Relaxed structures: F-43m CdSe(100) on Fm-3m SrS(100)

2 cells of CdSe(100) on 2 of SrS(100), with [001] along [001]; the film is strained by −1.4% and −1.4% in the plane and +2.1% along its normal. The learned potential PET-MAD placed the film on the substrate, for up to three pairs of terminations. DFT then relaxed up to 6 Å on each side of the interface, with the rest of the substrate held and the rest of the film rigid, and the same atoms of each slab alone.

The interface (16 Cd, 12 S, 16 Se and 12 Sr atoms), relaxed in r2SCAN+rVV10:
56
Lattice="4.2603 4.2603 0 -4.2603 4.2603 0 0 0 53.76" pbc="T T F"
S 0.004 0.003 6.798
Sr -2.126 2.133 6.844
S 0.004 4.264 6.798
Sr -2.126 6.393 6.844
S -2.127 2.134 9.801
S 2.133 2.134 9.801
Sr -4.255 4.264 9.786
Sr 0.005 4.264 9.786
S 0 0 12.808
Sr -2.13 2.13 12.808
Sr 2.13 2.13 12.808
S 0 4.26 12.808
Sr 0 0 15.821
S -2.13 2.13 15.821
S 2.13 2.13 15.821
Sr 0 4.26 15.821
Sr -2.13 2.151 18.831
S 0.025 4.261 18.832
S 4.236 4.261 18.832
Sr -2.129 6.367 18.81
S -2.129 2.221 21.758
Sr 0.077 4.262 21.826
Sr 4.184 4.262 21.827
S -2.129 6.336 21.9
Cd -2.127 5.352 24.318
Se -0.267 0.573 24.973
Se 0.274 4.832 24.971
Cd -0.046 2.738 26.537
Cd 0.059 6.997 26.536
Se -2.124 2.68 28.128
Se 2.137 2.662 28.074
Cd -2.123 4.801 29.651
Cd 2.137 4.801 29.651
Se 0.007 0.541 31.211
Se 0.007 4.801 31.211
Cd 0.007 2.671 32.771
Cd 0.007 6.931 32.771
Se -2.123 2.671 34.331
Se 2.137 2.671 34.331
Cd -2.123 4.801 35.891
Cd 2.137 4.801 35.891
Se 0.007 0.541 37.451
Se 0.007 4.801 37.451
Cd 0.007 2.671 39.011
Cd 0.007 6.931 39.011
Se -2.123 2.671 40.571
Se 2.137 2.671 40.571
Cd -2.123 4.801 42.131
Cd 2.137 4.801 42.131
Se -0.005 0.545 43.684
Se 0.019 4.805 43.68
Cd 0.016 2.677 45.259
Cd 0.007 6.933 45.254
Se -2.122 2.996 46.838
Se 2.143 2.37 46.851
Cd 2.132 4.815 46.975

The strained slab of F-43m CdSe(100) alone (16 Cd and 16 Se atoms), relaxed in r2SCAN+rVV10:
32
Lattice="4.2603 4.2603 0 -4.2603 4.2603 0 0 0 35.84" pbc="T T F"
Cd -2.127 4.797 6.831
Se -0.308 0.544 6.969
Se 0.316 4.802 6.965
Cd 0.007 2.675 8.559
Cd 0.007 6.932 8.556
Se -2.125 2.687 10.135
Se 2.136 2.66 10.136
Cd -2.118 4.803 11.684
Cd 2.142 4.803 11.684
Se 0.012 0.543 13.245
Se 0.012 4.803 13.245
Cd 0.012 2.673 14.805
Cd 0.012 6.933 14.805
Se -2.118 2.673 16.364
Se 2.142 2.673 16.364
Cd -2.118 4.803 17.924
Cd 2.142 4.803 17.924
Se 0.012 0.543 19.485
Se 0.012 4.803 19.485
Cd 0.012 2.673 21.045
Cd 0.012 6.933 21.045
Se -2.118 2.673 22.605
Se 2.142 2.673 22.605
Cd -2.118 4.803 24.165
Cd 2.142 4.803 24.165
Se -0.001 0.547 25.718
Se 0.023 4.807 25.714
Cd 0.021 2.679 27.293
Cd 0.012 6.934 27.288
Se 2.147 2.372 28.885
Se -2.117 2.998 28.872
Cd 2.137 4.817 29.009

The interface (16 Cd, 12 S, 16 Se and 12 Sr atoms), relaxed in r2SCAN+rVV10:
56
Lattice="4.2603 4.2603 0 -4.2603 4.2603 0 0 0 57.6" pbc="T T F"
S 0.004 0.003 7.226
S 0.004 4.264 7.226
Sr -2.126 2.133 7.272
Sr -2.126 6.393 7.272
S -2.127 2.134 10.229
S 2.133 2.134 10.229
Sr -4.255 4.264 10.213
Sr 0.005 4.264 10.213
S 0 0 13.236
Sr -2.13 2.13 13.236
Sr 2.13 2.13 13.236
S 0 4.26 13.236
Sr 0 0 16.248
S -2.13 2.13 16.248
S 2.13 2.13 16.248
Sr 0 4.26 16.248
Sr 2.129 2.138 19.261
S -4.249 4.258 19.262
S -0.014 4.258 19.262
Sr 2.129 6.378 19.261
S 2.128 2.181 22.249
Sr -4.238 4.256 22.242
Sr -0.026 4.256 22.242
S 2.128 6.331 22.247
Se -2.134 4.249 24.888
Cd -2.137 2.57 26.754
Cd -2.135 5.929 26.753
Se -0.006 2.118 28.262
Se -0.006 6.378 28.263
Cd 0.008 4.248 29.835
Cd 4.241 4.249 29.836
Se -2.136 4.247 31.39
Se 2.124 4.247 31.39
Cd -2.136 6.377 32.95
Cd 2.124 6.377 32.95
Se -0.006 2.116 34.51
Se -0.006 6.377 34.51
Cd -0.006 4.247 36.07
Cd -0.006 8.507 36.07
Se -2.136 4.247 37.63
Se 2.124 4.247 37.63
Cd -2.136 6.377 39.19
Cd 2.124 6.377 39.19
Se -0.006 2.116 40.75
Se -0.006 6.377 40.75
Cd -0.006 4.247 42.31
Cd -0.006 8.507 42.31
Se -2.136 4.247 43.87
Se 2.124 4.247 43.87
Cd -2.131 2.136 45.422
Cd -2.125 6.355 45.424
Se 0.001 2.124 46.993
Se 0.002 6.384 46.999
Cd 0.503 4.252 48.485
Cd 3.765 4.259 48.484
Se 2.135 4.236 50.374

The strained slab of F-43m CdSe(100) alone (16 Cd and 16 Se atoms), relaxed in r2SCAN+rVV10:
32
Lattice="4.2603 4.2603 0 -4.2603 4.2603 0 0 0 40.32" pbc="T T F"
Se -2.149 4.23 7.415
Cd -2.146 2.605 9.307
Cd -2.138 5.869 9.298
Se -0.011 2.107 10.791
Se -0.016 6.368 10.799
Cd 0.015 4.235 12.365
Cd 4.234 4.241 12.368
Se -2.138 4.236 13.92
Se 2.123 4.236 13.92
Cd -2.138 6.366 15.48
Cd 2.123 6.366 15.48
Se -0.007 2.106 17.04
Se -0.007 6.366 17.04
Cd -0.007 4.236 18.6
Cd -0.007 8.496 18.6
Se -2.138 4.236 20.16
Se 2.123 4.236 20.16
Cd -2.138 6.366 21.72
Cd 2.123 6.366 21.72
Se -0.007 2.106 23.28
Se -0.007 6.366 23.28
Cd -0.007 4.236 24.84
Cd -0.007 8.496 24.84
Se -2.138 4.236 26.4
Se 2.123 4.236 26.4
Cd -2.127 6.344 27.954
Cd 2.128 6.386 27.953
Se -0.001 2.113 29.523
Se 0 6.374 29.529
Cd 0.502 4.242 31.015
Cd 3.764 4.248 31.014
Se 2.134 4.225 32.905
